Relaxed structures: amorphous Hf62La38 oxynitride with 50% N

A learned potential made each cell by melting and quenching, and DFT then relaxed it at 0 K.

A cell of the glass, with its volume free (Hf25La15N29O29), relaxed in r2SCAN+rVV10:
98
Lattice="11.4806 0 0 0 11.4806 0 0 0 11.4806" pbc="T T T"
O 8.207 9.326 0.066
La 6.746 2.776 0.154
O 11.318 5.392 0.316
N 0.549 8.617 0.381
Hf 4.508 0.491 0.533
N 3.156 6.977 0.936
La 9.827 7.739 1.014
O 7.498 6.603 1.119
N 5.059 4.465 1.324
Hf 4.86 8.423 1.47
N 3.138 9.713 1.53
Hf 7.546 10.634 1.561
N 11.243 1.138 1.702
N 2.349 4.02 1.691
O 2.929 1.133 1.964
Hf 9.653 2.522 2.021
Hf 1.633 8.144 2.034
N 5.688 1.481 2.131
N 7.81 3.594 2.067
Hf 0.584 5.252 2.142
O 8.471 0.752 2.282
Hf 3.618 5.837 2.528
Hf 4.247 2.866 2.577
Hf 6.701 5.296 2.555
O 9.036 9.535 2.587
Hf 1.213 2.227 2.749
N 6.062 9.802 2.66
N 11.175 7.048 2.793
N 11.131 3.713 2.967
N 5.257 6.939 2.989
Hf 2.462 10.938 3.144
Hf 7.037 2.178 3.522
O 1.024 9.465 3.527
N 2.111 6.64 3.678
La 10.467 11.157 3.705
N 5.613 3.658 4.002
O 8.056 5.879 3.959
N 1.124 0.721 4.15
O 9.071 2.254 4.121
O 2.948 2.852 4.154
La 7.845 8.118 4.223
Hf 5.652 10.585 4.526
Hf 0.232 7.682 4.716
N 3.69 10.957 4.687
La 9.651 4.371 4.921
O 6.377 0.925 5.029
O 10.131 8.856 5.247
O 5.602 8.746 5.351
La 3.722 7.422 5.543
Hf 4.244 3.31 5.74
O 11.093 6.123 5.812
O 7.579 10.148 5.892
Hf 2.288 0.524 5.985
O 11.328 3.331 6.154
N 3.873 5.156 6.319
O 1.596 8.251 6.288
O 7.614 7.147 6.523
O 9.312 1.093 6.869
N 2.593 2.308 6.932
La 1.456 4.735 6.927
N 0.404 11.276 6.865
O 5.777 2.986 7.094
La 7.036 1.068 7.242
Hf 6.542 8.753 7.242
La 9.626 10.228 7.209
Hf 11.126 1.726 7.255
La 6.336 5.222 7.548
N 3.009 10.845 7.574
La 9.635 6.841 7.791
Hf 1.322 9.567 7.817
O 8.654 4.649 7.853
N 4.829 7.863 7.962
N 6.095 10.57 8.273
O 11.073 8.693 8.412
O 0.033 5.5 8.602
Hf 4.214 9.92 8.833
O 7.79 8.444 8.908
La 2.476 1.409 9.238
N 11.416 2.215 9.196
O 8.776 11.299 9.279
N 2.549 8.585 9.49
Hf 4.336 7.046 9.804
La 10.029 4.168 9.88
O 2.938 5.451 9.879
N 5.987 5.748 9.87
O 0.925 11.017 9.892
Hf 7.243 10.287 9.995
O 9.222 6.533 10.244
La 0.947 6.822 10.218
N 3.638 11.081 10.416
Hf 7.271 7.115 10.653
La 10.52 0.58 10.783
N 5.512 8.408 10.938
Hf 2.06 9.861 11.024
N 4.124 2.339 11.093
N 6.524 0.131 11.397
O 9.235 2.525 11.422
Hf 3.542 4.242 11.452

A cell of the glass, with its volume free (Hf25La15N29O29), relaxed in r2SCAN+rVV10:
98
Lattice="11.4666 0 0 0 11.4666 0 0 0 11.4666" pbc="T T T"
O 4.836 11.162 0.136
N 5.15 8.143 0.163
Hf 9.691 9.902 0.237
N 1.846 0.47 0.693
Hf 8.592 1.329 0.892
N 1.476 6.34 0.871
N 8.027 9.06 0.88
La 2.605 4.158 1
Hf 3.384 7.139 0.961
N 11.296 8.835 1.016
Hf 5.093 1.487 1.379
Hf 1.376 10.024 1.444
N 5.759 3.6 1.492
N 0.659 2.781 1.723
La 6.778 7.217 1.783
Hf 4.607 9.915 1.827
N 9.654 11.266 1.812
N 6.904 0.69 2.044
O 9.882 5.42 2.038
N 2.916 8.793 2.169
N 9.013 2.607 2.459
N 4.079 6.168 2.598
La 0.061 7.062 2.562
N 3.975 0.273 2.691
Hf 1.904 1.305 2.68
Hf 7.807 10.265 2.738
Hf 10.699 3.679 2.883
N 6.059 9.179 2.916
N 3.365 2.965 3.146
N 0.781 11.043 3.121
Hf 5.168 4.348 3.194
O 6.78 5.553 3.469
Hf 10.4 0.471 3.7
Hf 7.662 1.962 3.863
O 8.898 8.758 3.966
O 0.075 5.107 4.17
Hf 3.464 7.533 4.181
N 8.44 0.073 4.439
Hf 4.264 1.376 4.428
O 11.122 2.288 4.373
N 5.845 2.782 4.412
O 1.574 8.488 4.6
N 2.266 1.021 4.987
La 1.936 3.918 4.991
La 8.307 6.027 4.992
Hf 1.39 10.517 5.145
O 8.404 3.279 5.313
N 2.781 6.032 5.413
N 4.939 7.782 5.543
O 10.895 10.91 5.474
Hf 8.883 9.652 5.742
La 0.447 7.121 6.319
N 4.791 1.123 6.365
O 7.96 7.861 6.385
Hf 4.561 5.961 6.556
La 10.298 3.203 6.73
O 6.591 5.487 6.691
O 10.029 5.63 6.661
La 6.41 3.112 6.84
O 7.097 10.245 6.783
O 10.38 8.809 6.853
Hf 6.11 8.454 7.146
N 1.904 10.137 7.147
O 1.186 3.554 7.187
O 4.075 4.01 7.25
La 2.583 1.474 7.42
Hf 5.593 0.006 7.722
O 10.002 1.156 7.991
N 4.277 6.928 8.272
La 11.237 10.617 8.275
O 6.92 1.277 8.438
O 8.576 3.586 8.416
O 1.51 7.183 8.371
Hf 2.987 8.844 8.42
N 4.898 9.642 8.387
La 8.525 6.23 8.457
La 2.496 4.942 8.852
O 4.094 0.747 8.968
O 6.935 7.928 9.025
Hf 8.666 1.769 9.345
O 1.316 0.834 9.519
O 10.312 9.258 9.858
Hf 5.417 6.777 10.042
O 10.09 5.981 10.089
N 2.328 9.481 10.281
La 6.593 9.887 10.448
O 1.44 3.587 10.454
N 6.949 5.459 10.512
La 0.326 7.507 10.464
Hf 2.992 11.426 10.462
O 8.515 11.413 10.616
N 4.066 5.388 10.84
N 10.015 2.273 10.944
O 7.316 2.516 10.969
Hf 5.673 3.835 11.006
Hf 0.538 1.981 11.127
O 4.166 2.356 11.23
La 9.046 4.517 11.449

A cell of the glass, with its volume free (Hf25La16N30O29), relaxed in r2SCAN+rVV10:
100
Lattice="11.3701 0 0 0 11.3701 0 0 0 11.3701" pbc="T T T"
N 7.397 6.758 0.005
N 9.987 10.959 0.116
Hf 9.126 5.628 0.313
N 1.73 6.609 0.293
O 4.545 6.942 0.41
La 9.071 8.794 0.817
O 4.262 1.171 0.88
N 11.085 4.773 0.855
O 6.673 9.492 0.939
O 10.193 2.079 0.988
Hf 8.111 2.648 0.973
N 6.106 3.277 1.257
Hf 3.033 8.033 1.339
O 0.085 8.515 1.298
Hf 3.918 3.132 1.365
Hf 2.493 0.284 1.712
N 1.908 2.333 1.725
La 6.082 0.042 1.836
Hf 0.32 6.498 1.938
Hf 10.154 0.243 2.15
Hf 0.151 3.301 2.131
N 9.567 6.744 2.148
La 6.318 7.479 2.108
O 3.573 9.931 2.118
N 8.54 3.931 2.627
N 8.122 0.987 2.744
O 0.775 11.158 2.723
O 4.23 7.564 3.004
O 1.703 7.523 3.075
Hf 6.363 4.146 3.206
N 9.379 9.96 3.161
N 4.32 3.776 3.395
O 10.706 1.914 3.534
N 0.624 4.719 3.572
O 3.559 0.619 3.789
Hf 9.038 5.663 3.799
N 7.023 6.059 3.974
O 6.394 9.31 4.028
Hf 8.785 2.393 4.141
La 2.997 5.839 4.279
La 11.097 8.789 4.273
La 3.962 9.505 4.388
La 1.409 1.379 4.567
Hf 8.044 10.527 4.602
Hf 4.762 2.029 4.836
N 6.721 2.923 4.873
O 10.519 6.584 4.931
O 9.344 4.08 5.257
Hf 11.28 4.532 5.548
Hf 6.776 7.679 5.601
N 5.919 0.348 5.692
N 4.837 6.894 5.735
O 8.553 8.985 5.746
N 0.471 10.865 5.737
N 8.908 0.898 5.791
O 2.233 7.979 5.956
O 1.798 5.14 6.182
N 4.006 2.878 6.415
N 0.237 2.498 6.476
Hf 7.218 1.681 6.715
La 5.777 4.77 6.73
O 7.629 6.376 6.849
Hf 10.696 0.763 6.965
Hf 1.419 9.728 7.151
Hf 4.151 7.905 7.329
N 6.031 8.845 7.262
O 10.781 5.476 7.384
Hf 1.133 6.614 7.41
N 3.476 10.152 7.382
O 11.273 8.319 7.468
Hf 5.456 10.709 7.464
La 2.218 3.26 8.007
N 6.952 3.268 8.095
La 9.142 7.698 8.05
O 7.023 0.466 8.35
O 2.255 7.994 8.522
La 9.339 3.827 8.567
N 0.907 10.9 8.726
O 9.76 1.18 8.788
N 4.888 6.64 8.843
N 1.97 5.484 8.929
O 3.15 1.473 9.423
O 0.17 3.433 9.555
Hf 2.991 10.8 9.557
O 5.046 10.858 9.579
N 8.363 9.34 9.683
La 5.457 1.828 9.866
Hf 8.563 11.3 9.947
Hf 3.176 6.811 10.031
N 10.272 6.5 10.132
La 6.061 8.614 10.141
Hf 0.53 5.276 10.428
La 0.253 1.324 10.508
La 0.527 8.944 10.489
La 6.057 5.037 10.558
N 3.084 8.934 10.739
N 8.348 3.946 10.772
O 3.932 4.024 10.965
O 7.279 0.951 11.217
O 1.815 11.152 11.312

A cell of the glass, with its volume free (Hf26La16N30O31), relaxed in r2SCAN+rVV10:
103
Lattice="11.5701 0 0 0 11.5701 0 0 0 11.5701" pbc="T T T"
O 9.43 9.246 0.207
Hf 2.458 10.834 0.173
Hf 6.009 1.795 0.27
Hf 5.456 10.358 0.326
La 2.635 6.808 0.753
O 9.995 0.914 0.917
N 7.403 3.225 1.032
O 0.564 10.335 1.035
N 10.153 4.335 1.194
O 1.788 4.618 1.159
N 11.069 7.238 1.199
O 1.972 0.999 1.257
N 4.412 2.741 1.289
O 6.663 8.852 1.319
N 7.954 6.443 1.351
N 6.442 0.124 1.571
O 4.823 6.078 1.615
N 3.828 10.077 1.619
Hf 9.086 8.22 1.888
Hf 0.002 0.492 2.032
Hf 8.363 4.579 2.199
Hf 0.238 4.239 2.335
Hf 6.359 7.044 2.602
La 8.513 1.348 2.937
O 0.515 2.4 2.931
N 2.133 7.61 2.986
La 3.83 0.956 3.052
O 10.401 9.066 3.068
Hf 6.473 10.131 3.139
La 4.613 4.243 3.22
Hf 0.154 7.541 3.233
Hf 3.159 9.296 3.407
N 10.562 0.355 3.74
N 7.791 8.313 3.666
O 5.088 8.378 3.656
N 6.75 5.433 3.884
N 11.507 5.561 3.906
O 8.836 3.533 3.978
O 1.924 10.815 4.133
N 7.655 11.255 4.322
N 4.956 10.841 4.412
N 5.705 2.407 4.648
O 2.882 2.212 4.85
La 9.617 10.032 5.016
La 0.659 1.414 5.204
O 0.313 8.427 5.21
O 3.8 4.844 5.433
Hf 7.726 6.989 5.38
Hf 7.217 3.647 5.454
La 1.984 6.47 5.519
Hf 10.455 4.795 5.602
N 3.107 8.697 5.615
Hf 6.304 0.489 5.695
Hf 5.036 9.085 5.669
Hf 1.49 9.876 6.015
O 9.136 8.052 6.228
Hf 4.094 2.968 6.288
N 8.536 5.24 6.296
N 11.046 3.061 6.537
N 6.177 7.555 6.545
N 7.789 1.769 6.611
O 11.209 10.877 6.634
N 11.52 5.897 6.83
N 5.979 10.413 7.064
O 2.023 0.043 7.155
N 6.059 3.977 7.203
O 5.049 1.385 7.38
Hf 9.55 2.145 7.591
La 4.745 5.882 7.796
O 2.477 6.365 7.798
O 3.019 3.426 7.887
La 10.635 7.821 7.988
O 1.382 9.131 7.995
Hf 6.44 8.874 8.238
La 0.998 4.465 8.338
Hf 8.149 5.251 8.369
Hf 6.533 2.411 8.494
O 4.326 8.631 8.563
La 3.915 11.217 8.575
Hf 0.37 11.256 8.599
O 8.417 8.984 8.788
N 8.46 3.329 8.887
N 10.332 0.914 9.013
Hf 2.471 7.854 9.215
N 6.599 6.229 9.322
N 9.456 6.166 9.695
O 10.998 9.813 9.676
O 1.788 0.263 9.955
O 5.313 3.019 10.116
N 0.636 6.961 10.107
La 8.81 10.917 10.149
O 7.261 1.189 10.188
O 6.347 9.66 10.196
O 3.722 6.237 10.291
O 0.001 3.925 10.381
La 7.748 7.644 10.746
N 4.318 0.264 10.993
La 9.532 2.697 11.006
N 2.183 8.946 10.97
Hf 10.889 5.733 11.085
La 5.616 5.035 11.186
La 2.754 2.563 11.276
Hf 0.067 8.788 11.331

A cell of the glass, with its volume free (Hf25La15N29O29), relaxed in r2SCAN+rVV10:
98
Lattice="11.3937 0 0 0 11.3937 0 0 0 11.3937" pbc="T T T"
La 5.295 9.272 0.035
N 10.865 10.617 0.176
O 7.226 7.766 0.256
La 5.391 4.28 0.4
N 3.547 2.353 0.488
Hf 10.617 3.866 0.542
O 5.898 0.136 0.553
La 8.066 1.004 0.553
O 0.829 2.438 0.713
La 1.73 0.106 0.916
N 9.035 5.434 1.389
Hf 2.006 6.611 1.383
O 3.362 5.059 1.575
N 0.243 7.95 1.606
O 6.851 2.696 1.689
Hf 10.174 9.679 1.935
Hf 2.153 3.411 1.973
O 9.607 2.714 2.095
N 0.596 4.936 2.225
La 4.954 1.315 2.39
O 6.278 5.19 2.357
O 5.835 9.366 2.353
O 8.879 11.27 2.511
La 7.084 7.409 2.554
Hf 10.442 6.399 2.699
O 3.147 11.101 2.736
Hf 8.012 4.06 2.82
N 2.791 7.549 3.006
Hf 10.449 1.113 3.152
N 9.162 8.269 3.164
N 0.114 10.542 3.151
O 0.941 2.066 3.285
O 3.481 3.052 3.438
Hf 1.139 8.659 3.598
La 3.988 5.452 4.012
La 4.264 9.351 3.967
N 9.493 5.053 4.078
O 5.419 7.232 4.33
N 11.376 7.257 4.464
N 5.182 0.776 4.626
La 2.526 0.845 4.742
La 0.024 3.827 4.71
O 7.166 3.965 4.694
La 7.153 10.987 4.837
N 9.844 1.829 4.87
Hf 9.617 8.41 5.188
O 2.036 9.474 5.269
O 1.888 5.245 5.543
Hf 8.516 5.206 5.895
La 5.618 2.667 6.012
N 8.038 7.233 6.034
N 5.561 9.366 6.134
N 9.094 10.232 6.063
Hf 5.953 7.386 6.228
N 3.104 2.639 6.371
Hf 0.428 6.567 6.419
Hf 10.019 0.623 6.464
N 4.714 5.415 6.519
N 0.651 0.439 6.589
O 7.215 1.062 6.717
N 11.047 8.383 6.873
N 10.392 5.149 6.956
Hf 1.156 9.854 7.126
Hf 2.871 4.503 7.181
O 3.1 11.108 7.253
O 7.217 4.51 7.379
Hf 2.075 1.469 7.804
Hf 4.461 9.705 7.816
N 1.554 6.252 8.174
O 9.482 1.324 8.258
La 9.093 8.902 8.323
N 1.327 3.418 8.364
N 5.166 7.55 8.402
O 2.548 8.866 8.388
Hf 5.736 5.513 8.512
Hf 7.236 0.414 8.631
O 11.139 10.154 8.754
Hf 0.185 4.934 8.972
O 3.627 2.059 9.125
La 8.465 3.414 9.055
N 5.565 10.734 9.126
Hf 3.165 7.044 9.179
O 3.953 5.012 9.27
N 1.194 1.046 9.796
N 6.639 1.879 9.842
O 8.55 10.799 9.776
Hf 10.653 0.452 9.88
O 9.828 7.627 10.05
N 9.885 4.81 10.22
N 6.941 5.193 10.157
Hf 2.05 2.819 10.346
Hf 4.717 0.923 10.369
La 0.492 8.639 10.499
O 9.813 2.163 10.836
O 1.064 4.622 10.85
Hf 8.524 6.276 10.963
O 3.488 10.772 11.021
N 2.727 7.519 11.062

A cell of the glass, with its volume free (Hf25La15N29O29), relaxed in r2SCAN+rVV10:
98
Lattice="11.3265 0 0 0 11.3265 0 0 0 11.3265" pbc="T T T"
O 7.812 6.73 0.002
Hf 1.74 1.121 0.214
La 3.875 3.94 0.331
O 5.995 4.773 0.304
O 9.899 8.586 0.292
N 10.176 5.292 0.518
La 7.557 9.617 0.508
O 1.843 5.313 0.563
O 7.098 0.685 0.735
N 11.277 2.288 0.884
N 2.415 8.434 0.886
Hf 5.023 0.783 1.021
Hf 0.511 9.187 1.094
O 5.283 10.062 1.171
Hf 9.314 7.038 1.599
N 8.063 3.306 1.677
N 9.437 0.144 1.799
N 3.074 1.371 1.82
Hf 9.817 3.923 2.171
La 2.862 6.648 2.425
O 5.742 2.103 2.464
O 7.985 8.376 2.525
N 1.081 10.656 2.498
Hf 7.884 1.383 2.59
O 5.286 6.601 2.579
N 11.141 7.936 2.685
La 6.31 4.599 2.869
Hf 11.058 1.019 2.965
O 3.8 4.376 3.034
N 9.224 5.655 3.208
Hf 2.952 2.582 3.427
Hf 3.075 10.972 3.481
N 9.581 2.401 3.799
O 4.873 10.324 3.757
N 1.052 2.359 4.012
La 5.773 8.241 3.988
O 1.199 5.368 4.132
Hf 0.463 9.538 4.248
Hf 10.861 6.446 4.254
N 7.582 0.367 4.361
La 8.728 9.614 4.495
O 3.64 7.426 4.623
N 10.649 11.157 4.749
N 3.533 1.222 4.767
N 2.147 10.109 5.101
Hf 0.163 3.623 5.428
O 5.927 4.851 5.509
La 3.429 5.337 5.497
O 10.956 8.069 5.458
Hf 9.139 1.291 5.566
La 5.633 0.356 5.716
O 7.649 7.881 5.655
N 10.31 5.267 5.973
La 1.517 0.839 6.275
La 8.013 5.86 6.323
O 5.427 9.378 6.319
O 1.804 3.832 6.645
N 10.735 2.211 6.706
La 3.25 8.733 6.736
O 8.479 10.784 6.805
O 2.428 6.62 6.98
N 7.878 2.263 7.068
La 0.19 6.569 7.618
La 5.938 3.787 7.698
O 4.008 2.403 7.767
La 6.928 8.805 8.003
O 2.771 11.117 7.998
O 0.316 9.553 8.135
Hf 9.535 3.144 8.173
O 6.401 6.539 8.257
Hf 8.004 0.488 8.443
N 6.008 0.099 8.482
Hf 2.686 3.855 8.586
N 9.362 7.422 8.672
O 7.878 4.482 9.039
Hf 4.283 0.866 9.16
N 10.586 4.601 9.172
N 4.359 4.813 9.276
O 1.564 5.402 9.346
N 3.163 8.477 9.316
Hf 1.818 10.015 9.434
Hf 10.231 9.052 9.546
N 9.178 1.874 9.678
N 8.784 10.477 9.88
Hf 9.123 5.829 9.97
N 2.055 2.707 10.198
Hf 5.836 6.321 10.255
O 0.641 8.107 10.3
O 5.973 8.45 10.277
Hf 2.29 6.944 10.437
N 5.024 2.016 10.726
N 3.314 11.055 10.741
N 0.377 10.89 10.84
La 7.236 2.891 10.915
Hf 0.392 4.171 10.868
Hf 9.967 0.649 11.183
Hf 4.161 9.075 11.152
O 4.176 6.818 11.322
